Relaxed point defects in CaTa2O6 (Pmc21)

Each is one defect in a periodic cell, named by the atoms that it adds and removes. Nearby atoms may have rearranged, and its site needn't be the most stable one. Unless it was free, the lattice is the bulk crystal's, which may come from another functional.

One interstitial H atom (Ca8HO48Ta16, charge -1), loosely relaxed in r2SCAN:
73
Lattice="0 10.8267 0 -7.8121 5.4134 -5.4955 -7.8121 5.4134 5.4955" pbc="T T T"
Ca -7.836 14.889 -5.396
Ca -7.789 9.463 -5.292
O -6.208 7.972 -4.05
O -9.373 7.944 -4.034
O -6.255 13.349 -4.031
O -9.337 13.371 -4.033
O -7.779 9.824 -2.898
O -7.798 15.318 -2.936
Ta -5.782 4.099 -2.778
Ta -9.821 9.522 -2.786
Ta -5.52 9.498 -2.8
Ta -9.836 14.916 -2.775
Ca -7.771 6.878 -2.598
O -3.903 8.433 -2.641
Ca -7.789 12.168 -2.597
O -5.698 5.676 -1.707
O -5.737 11.039 -1.651
O -9.87 11.106 -1.705
O -9.907 16.502 -1.701
O -9.384 8.308 -1.281
O -6.215 8.32 -1.285
O -9.339 13.73 -1.295
O -6.259 13.712 -1.304
O -7.809 6.404 -0.19
O -7.808 11.83 -0.137
Ta -5.769 6.798 -0.04
Ta -2.026 6.802 -0.047
Ta -13.581 12.189 -0.022
Ta -9.84 12.19 -0.021
Ta -5.771 12.181 -0.023
Ta -2.033 12.177 -0.027
O -11.708 12.579 -0.049
O -3.898 12.579 -0.02
Ta -13.588 17.601 -0.032
Ta -9.833 17.6 -0.036
O -11.71 17.961 0.02
O -3.897 7.137 0.069
Ca -7.779 9.473 0.101
Ca -7.822 14.875 0.204
O -5.749 5.175 1.024
O -2.035 5.183 1.04
O -13.513 10.58 1.023
O -9.903 10.586 1.032
O -5.704 10.582 1.039
O -2.093 10.587 1.047
O -13.547 15.969 1.014
O -9.877 15.969 1.02
O -9.356 7.941 1.464
O -6.274 7.951 1.463
O -9.395 13.391 1.451
O -6.233 13.353 1.469
H -11.713 15.929 2.498
O -7.808 9.901 2.561
O -7.813 15.25 2.595
O -3.897 3.756 2.72
Ta -5.799 4.114 2.711
O -11.712 9.123 2.728
O -3.899 9.12 2.739
Ta -9.837 9.505 2.717
Ta -5.782 9.508 2.722
Ta -10.11 14.909 2.69
Ca -7.823 6.76 2.905
Ca -7.839 12.286 2.898
O -5.726 5.704 3.777
O -9.912 11.075 3.803
O -5.699 11.098 3.783
O -9.874 16.436 3.854
O -9.349 8.29 4.188
O -6.268 8.321 4.2
O -9.392 13.727 4.206
O -6.224 13.729 4.214
O -7.798 11.82 5.303
O -7.795 6.41 5.355

One interstitial H atom (Ca20HO120Ta40, charge +1), loosely relaxed in r2SCAN:
181
Lattice="7.8121 -10.8267 5.4955 -7.8121 -10.8267 5.4955 7.8121 -5.4134 -10.9909" pbc="T T T"
O 6.258 -8.299 -9.523
O 7.81 -6.399 -8.399
Ta 5.775 -6.754 -8.26
Ca 7.808 -9.451 -8.079
O 5.72 -10.584 -7.185
O 9.891 -10.576 -7.185
O 5.733 -5.161 -7.19
O 6.26 -13.366 -6.788
O 9.371 -13.359 -6.785
O 6.257 -7.95 -6.775
O 7.813 -15.27 -5.653
O 7.793 -9.877 -5.626
Ta 2.04 -14.902 -5.514
Ta 5.776 -14.906 -5.513
Ta 9.851 -14.897 -5.51
Ta 13.589 -14.901 -5.509
O 3.908 -14.514 -5.484
O 11.72 -14.502 -5.473
Ta 2.047 -9.477 -5.515
Ta 5.77 -9.48 -5.514
O 3.908 -9.072 -5.508
O 3.908 -3.676 -5.509
Ca 7.821 -12.219 -5.383
O 5.727 -5.66 -4.452
O 2.087 -16.489 -4.439
O 5.727 -16.495 -4.439
O 9.903 -16.483 -4.437
O 13.534 -16.487 -4.437
O 2.194 -11.092 -4.44
O 5.62 -11.096 -4.44
O 9.896 -11.08 -4.435
O 9.368 -19.12 -4.031
O 1.552 -13.698 -4.042
O 6.262 -13.703 -4.038
O 9.342 -13.693 -4.036
O 1.557 -8.297 -4.032
O 6.257 -8.304 -4.028
O 7.815 -17.226 -2.903
O 0.027 -11.765 -2.927
O 7.787 -11.766 -2.928
Ta 2.037 -17.586 -2.765
Ta 5.777 -17.59 -2.765
Ta 9.85 -17.577 -2.765
Ta 9.869 -12.171 -2.769
Ta 1.936 -12.118 -2.782
Ta 5.877 -12.122 -2.781
O 3.906 -7.129 -2.753
Ta 2.039 -6.744 -2.767
Ta 5.775 -6.748 -2.766
O 3.906 -17.977 -2.737
O 11.718 -17.966 -2.74
Ca 7.819 -20.278 -2.583
Ca 0.005 -14.885 -2.595
Ca 7.81 -14.884 -2.595
Ca -0.012 -9.396 -2.578
Ca 7.828 -9.397 -2.578
O 3.906 -12.748 -2.505
H 3.905 -13.395 -1.757
O 5.735 -21.407 -1.687
O 9.905 -21.406 -1.692
O 2.081 -15.992 -1.704
O 5.731 -15.997 -1.703
O 9.892 -15.982 -1.697
O 2.112 -10.558 -1.711
O 5.7 -10.562 -1.709
O 2.085 -5.155 -1.702
O 6.255 -24.189 -1.289
O 9.367 -24.189 -1.292
O 1.544 -18.782 -1.282
O 6.27 -18.784 -1.281
O 9.37 -18.774 -1.281
O -1.524 -13.35 -1.298
O 1.537 -13.346 -1.299
O 6.277 -13.348 -1.297
O 9.338 -13.348 -1.299
O 1.549 -7.932 -1.288
O 6.266 -7.935 -1.286
O 1.554 -2.527 -1.285
O 7.812 -26.096 -0.157
O 0.015 -15.268 -0.158
O 7.796 -15.269 -0.158
O 3.908 -14.438 -0.179
O 0.006 -9.86 -0.179
O 7.808 -9.86 -0.178
O -0.001 -4.44 -0.161
O 7.833 -20.703 -0.131
Ta 2.036 -20.312 -0.012
Ta 5.781 -20.316 -0.011
O 3.908 -19.946 0.01
Ta -2.034 -14.899 -0.021
Ta 2.029 -14.901 -0.021
Ta 5.789 -14.905 -0.02
Ta 9.854 -14.894 -0.022
Ta -2.032 -9.493 -0.015
Ta 2.039 -9.477 -0.012
Ta 5.778 -9.481 -0.011
O 3.908 -9.092 -0.002
Ta 2.039 -4.072 -0.017
Ca 7.804 -23.045 0.113
Ca 0.002 -17.62 0.159
Ca 7.813 -17.621 0.16
Ca 0.001 -12.204 0.184
Ca 7.813 -12.204 0.184
Ca -0.002 -6.786 0.164
Ca -0.001 -1.382 0.165
O 2.138 -16.473 1.05
O 5.675 -16.479 1.049
O 9.898 -16.481 1.043
O -2.083 -11.081 1.05
O 2.09 -11.071 1.049
O 5.723 -11.075 1.049
O 2.09 -5.664 1.049
O 5.731 -21.911 1.06
O -2.088 -5.668 1.051
O 6.284 -24.525 1.464
O 1.555 -19.11 1.453
O 6.259 -19.116 1.458
O -1.545 -13.712 1.459
O 1.575 -13.708 1.458
O 6.24 -13.714 1.462
O 9.359 -13.707 1.455
O -1.548 -8.303 1.457
O 1.549 -8.292 1.46
O 6.266 -8.298 1.464
O 1.552 -2.884 1.462
O 0.008 -17.206 2.571
O 7.805 -17.206 2.572
O 0.004 -11.801 2.591
O 7.809 -11.801 2.591
O -0.001 -6.387 2.593
Ta 5.755 -23.001 2.728
Ta 2.043 -17.569 2.735
Ta 5.77 -17.573 2.736
O -3.906 -12.559 2.742
O 3.906 -12.553 2.75
Ta -5.773 -12.166 2.732
Ta -2.038 -12.169 2.733
Ta 2.04 -12.157 2.736
Ta 5.773 -12.161 2.737
O -3.906 -7.15 2.742
O 3.907 -7.136 2.747
Ta -2.04 -6.755 2.73
Ta 2.038 -6.746 2.728
O 3.906 -23.414 2.758
O 3.906 -17.978 2.752
Ca 0.007 -14.855 2.915
Ca 7.809 -14.854 2.915
Ca 0.001 -9.449 2.912
O 2.08 -21.412 3.789
O 5.731 -21.415 3.79
O -2.084 -15.985 3.794
O 2.093 -15.982 3.797
O 5.719 -15.985 3.798
O -5.72 -10.575 3.798
O -2.092 -10.58 3.8
O 2.097 -10.568 3.803
O 5.716 -10.572 3.805
O 1.557 -18.768 4.206
O 6.257 -18.769 4.208
O -1.551 -13.356 4.211
O 1.557 -13.351 4.211
O 6.258 -13.354 4.213
O 0.003 -15.267 5.334
Ta 2.037 -20.316 5.48
O 3.908 -19.942 5.484
Ta -2.034 -14.903 5.479
Ta 2.04 -14.896 5.482
Ta 5.777 -14.9 5.483
O -3.904 -14.515 5.496
O 3.908 -14.511 5.499
Ca 0.005 -17.613 5.66
Ca 0.003 -12.209 5.66
O 2.084 -21.904 6.545
O -2.088 -16.495 6.544
O 2.09 -16.49 6.547
O 1.551 -19.124 6.949
O -1.55 -13.717 6.961
O 0.003 -17.214 8.089
Ta -2.036 -17.576 8.224
Ta 2.041 -17.578 8.225
Ca 0.003 -20.275 8.408

One interstitial H atom (Ca20HO120Ta40, atomic moments summing to 0.5 μB), relaxed in r2SCAN:
181
Lattice="7.8121 -10.8267 5.4955 -7.8121 -10.8267 5.4955 7.8121 -5.4134 -10.9909" pbc="T T T"
O 7.813 -6.382 -8.408
Ta 5.775 -6.752 -8.262
Ca 7.814 -9.446 -8.082
O 5.725 -10.576 -7.198
O 9.905 -10.57 -7.198
O 5.718 -5.161 -7.198
O 6.261 -13.357 -6.783
O 9.367 -13.353 -6.784
O 6.264 -7.943 -6.785
O 7.813 -15.272 -5.664
O 7.812 -9.856 -5.664
Ta 2.038 -14.901 -5.517
Ta 5.778 -14.905 -5.517
Ta 9.851 -14.899 -5.514
Ta 13.589 -14.903 -5.515
O 3.907 -14.514 -5.496
O 11.719 -14.513 -5.497
Ta 2.039 -9.484 -5.515
Ta 5.778 -9.489 -5.516
O 3.908 -9.095 -5.534
O 3.907 -3.685 -5.494
Ca 7.815 -12.205 -5.336
O 2.092 -16.493 -4.453
O 5.721 -16.496 -4.452
O 9.903 -16.491 -4.451
O 13.534 -16.495 -4.45
O 2.087 -11.079 -4.453
O 5.726 -11.083 -4.453
O 9.905 -11.078 -4.451
O 5.725 -5.668 -4.452
O 1.55 -13.712 -4.038
O 6.264 -13.717 -4.035
O 9.364 -13.71 -4.038
O 1.554 -8.292 -4.04
O 6.262 -8.298 -4.037
H 3.911 -9.551 -2.967
O 7.812 -17.209 -2.912
O -0.002 -11.8 -2.916
O 7.816 -11.8 -2.916
O 3.906 -17.97 -2.754
O 11.718 -17.968 -2.75
Ta 2.037 -17.574 -2.768
Ta 5.775 -17.579 -2.768
Ta 9.849 -17.573 -2.766
Ta 2.035 -12.167 -2.77
Ta 5.779 -12.172 -2.77
Ta 9.85 -12.162 -2.768
O 3.906 -7.103 -2.751
Ta 2.033 -6.741 -2.769
Ta 5.781 -6.746 -2.768
O 3.906 -12.552 -2.749
Ca 7.812 -20.272 -2.587
Ca 0 -14.861 -2.587
Ca 7.815 -14.861 -2.586
Ca 0.003 -9.447 -2.586
Ca 7.814 -9.447 -2.586
O 5.717 -21.401 -1.703
O 9.897 -21.399 -1.704
O 2.094 -15.985 -1.704
O 5.718 -15.99 -1.702
O 9.906 -15.982 -1.704
O 2.068 -10.586 -1.691
O 5.744 -10.591 -1.689
O 2.085 -5.153 -1.704
O 6.259 -24.183 -1.289
O 9.365 -24.181 -1.289
O 1.555 -18.767 -1.289
O 6.258 -18.769 -1.288
O 9.362 -18.767 -1.29
O -1.552 -13.356 -1.287
O 1.553 -13.359 -1.292
O 6.262 -13.362 -1.291
O 9.366 -13.354 -1.288
O 1.558 -7.942 -1.293
O 6.258 -7.945 -1.291
O 1.554 -2.525 -1.288
O 7.812 -26.099 -0.169
O 7.81 -20.683 -0.169
O 0 -15.272 -0.168
O 7.812 -15.272 -0.167
O -0.003 -9.853 -0.161
O 7.814 -9.854 -0.161
O 0 -4.444 -0.165
Ta 2.039 -20.311 -0.018
Ta 5.777 -20.316 -0.018
O 3.907 -19.925 0.001
Ta -2.034 -14.902 -0.019
Ta 2.038 -14.9 -0.018
Ta 5.778 -14.904 -0.019
Ta 9.851 -14.897 -0.019
O 3.908 -14.513 0
Ta -2.035 -9.491 -0.019
Ta 2.038 -9.483 -0.016
Ta 5.781 -9.489 -0.017
O 3.908 -9.106 -0.009
Ta 2.038 -4.071 -0.018
Ca 7.811 -23.032 0.159
Ca 0.002 -17.619 0.159
Ca 7.812 -17.618 0.16
Ca 0.003 -12.204 0.159
Ca 7.811 -12.204 0.16
Ca 0.002 -6.792 0.161
Ca 0 -1.378 0.161
O 5.719 -21.909 1.044
O 2.092 -16.493 1.044
O 5.721 -16.496 1.045
O 9.901 -16.491 1.042
O -2.092 -11.083 1.044
O 2.09 -11.076 1.048
O 5.722 -11.08 1.048
O -2.09 -5.669 1.045
O 2.093 -5.665 1.044
O 6.262 -24.542 1.46
O 1.551 -19.122 1.458
O 6.264 -19.127 1.461
O -1.547 -13.714 1.46
O 1.553 -13.707 1.457
O 6.263 -13.713 1.46
O 9.363 -13.708 1.457
O -1.549 -8.3 1.461
O 1.552 -8.294 1.458
O 6.263 -8.3 1.461
O -1.549 -2.886 1.461
O 1.551 -2.882 1.457
O 0.002 -17.208 2.584
O 7.812 -17.208 2.584
O 0 -11.797 2.583
O 7.813 -11.797 2.584
O 0.002 -6.384 2.583
O 3.906 -23.385 2.744
Ta 5.774 -22.993 2.727
O 3.906 -17.971 2.744
Ta 2.038 -17.575 2.729
Ta 5.775 -17.579 2.729
O -3.906 -12.557 2.743
O 3.906 -12.556 2.744
Ta -5.774 -12.162 2.727
Ta -2.037 -12.167 2.727
Ta 2.038 -12.161 2.73
Ta 5.776 -12.165 2.729
O -3.906 -7.14 2.746
O 3.906 -7.143 2.743
Ta -2.036 -6.753 2.728
Ta 2.038 -6.746 2.729
Ca 0.004 -14.856 2.91
Ca 7.812 -14.856 2.911
Ca 0.002 -9.446 2.909
O 2.092 -21.399 3.792
O 5.719 -21.403 3.793
O -2.085 -15.984 3.792
O 2.093 -15.985 3.793
O 5.719 -15.988 3.793
O -5.719 -10.57 3.789
O -2.094 -10.575 3.791
O 2.093 -10.569 3.792
O 5.718 -10.575 3.793
O 1.554 -18.768 4.206
O 6.261 -18.77 4.208
O -1.551 -13.355 4.208
O 1.554 -13.353 4.208
O 6.261 -13.357 4.208
O 0.001 -15.27 5.33
Ta 2.039 -20.313 5.478
O 3.907 -19.925 5.495
Ta -2.034 -14.902 5.476
Ta 2.038 -14.898 5.478
Ta 5.778 -14.904 5.477
O -3.905 -14.514 5.494
O 3.908 -14.513 5.497
Ca 0.001 -17.619 5.656
Ca 0.002 -12.205 5.657
O 2.093 -21.907 6.538
O -2.091 -16.496 6.539
O 2.091 -16.492 6.54
O 1.553 -19.122 6.953
O -1.548 -13.713 6.955
O 1.552 -13.708 6.954
O -0.001 -17.21 8.078
Ta -2.038 -17.578 8.223
Ta 2.037 -17.575 8.224
Ca 0.002 -20.273 8.404
